Relaxed crystal structures

SOF2 (P21/c), relaxed in r2SCAN+rVV10:
{"group": "P2_1/c", "cell": {"a": 5.146, "b": 6.689, "c": 13.97, "beta": 98.48}, "sites": [["S", "4e", 0.0393, 0.2352, 0.347], ["S", "4e", 0.4473, 0.1688, 0.1345], ["O", "4e", 0.0083, 0.7044, 0.2556], ["O", "4e", 0.4692, 0.5315, 0.6709], ["F", "4e", 0.1654, 0.5934, 0.11], ["F", "4e", 0.1828, 0.1696, 0.0575], ["F", "4e", 0.2819, 0.0928, 0.3855], ["F", "4e", 0.3698, 0.6767, 0.4486]]}

NdBrF2 (R-3m), relaxed in r2SCAN+rVV10:
{"group": "R-3m", "cell": {"a": 4.077, "c": 31.684}, "sites": [["Nd", "6c", 0, 0, 0.1119], ["Br", "6c", 0, 0, 0.2843], ["F", "6c", 0, 0, 0.1863], ["F", "6c", 0, 0, 0.4508]]}

NdBrF2 (P21/m), relaxed in r2SCAN+rVV10:
{"group": "P2_1/m", "cell": {"a": 6.068, "b": 3.912, "c": 6.776, "beta": 113.06}, "sites": [["Nd", "2e", 0.3163, 0.25, 0.1434], ["Br", "2e", 0.227, 0.75, 0.446], ["F", "2e", 0.1055, 0.75, 0.9475], ["F", "2e", 0.5565, 0.75, 0.1434]]}

SeOF2 (P21), relaxed in r2SCAN+rVV10:
{"group": "P2_1", "cell": {"a": 5.203, "b": 7.463, "c": 5.721, "beta": 102.7}, "sites": [["Se", "2a", 0.0323, 0, 0.2916], ["Se", "2a", 0.3633, 0.7085, 0.0867], ["O", "2a", 0.1221, 0.7741, 0.2524], ["O", "2a", 0.2002, 0.5041, 0.9932], ["F", "2a", 0.1465, 0.7952, 0.7926], ["F", "2a", 0.229, 0.4013, 0.591], ["F", "2a", 0.2953, 0.0676, 0.123], ["F", "2a", 0.5191, 0.5782, 0.3398]]}

AlHF2 (C2/c), relaxed in r2SCAN+rVV10:
{"group": "C2/c", "cell": {"a": 8.012, "b": 4.87, "c": 5.014, "beta": 125.76}, "sites": [["Al", "4c", 0.25, 0.25, 0], ["H", "4e", 0, 0.6642, 0.25], ["F", "8f", 0.2054, 0.0533, 0.2585]]}

KLiF2 (P4/nmm), relaxed in r2SCAN+rVV10:
{"group": "P4/nmm", "origin": 2, "cell": {"a": 3.744, "c": 7.348}, "sites": [["K", "2c", 0.25, 0.25, 0.3141], ["Li", "2c", 0.25, 0.25, 0.9214], ["F", "2a", 0.75, 0.25, 0], ["F", "2c", 0.25, 0.25, 0.6691]]}

KLiF2 (C2/c), relaxed in r2SCAN+rVV10:
{"group": "C2/c", "cell": {"a": 5.61, "b": 10.613, "c": 7.491, "beta": 97.34}, "sites": [["K", "8f", 0.7683, 0.41, 0.0676], ["Li", "8f", 0.2607, 0.1973, 0.1399], ["F", "4e", 0, 0.1934, 0.25], ["F", "4e", 0, 0.6008, 0.25], ["F", "8f", 0.302, 0.3661, 0.0887]]}

KLiF2 (P4/nmm), relaxed in r2SCAN:
{"group": "P4/nmm", "origin": 2, "cell": {"a": 3.763, "c": 7.41}, "sites": [["K", "2c", 0.25, 0.25, 0.3144], ["Li", "2c", 0.25, 0.25, 0.9213], ["F", "2a", 0.75, 0.25, 0], ["F", "2c", 0.25, 0.25, 0.6701]]}

InClF2 (P42/mnm), relaxed in r2SCAN+rVV10:
{"group": "P4_2/mnm", "cell": {"a": 5.081, "c": 10.694}, "sites": [["In", "4e", 0, 0, 0.1715], ["Cl", "4f", 0.2363, 0.2363, 0], ["F", "8j", 0.211, 0.211, 0.3055]]}

SeOF2 (Pca21), relaxed in r2SCAN+rVV10:
{"group": "Pca2_1", "cell": {"a": 5.488, "b": 7.387, "c": 6.062}, "sites": [["Se", "4a", 0.0385, 0.1882, 0], ["O", "4a", 0.2473, 0.0879, 0.3636], ["F", "4a", 0.1251, 0.7172, 0.2796], ["F", "4a", 0.1739, 0.3955, 0.0544]]}

InClF2 (Imma), relaxed in r2SCAN+rVV10:
{"group": "Imma", "cell": {"a": 6.284, "b": 8.568, "c": 4.99}, "sites": [["In", "4a", 0, 0, 0], ["Cl", "4e", 0, 0.25, 0.2512], ["F", "8g", 0.25, 0.5747, 0.25]]}
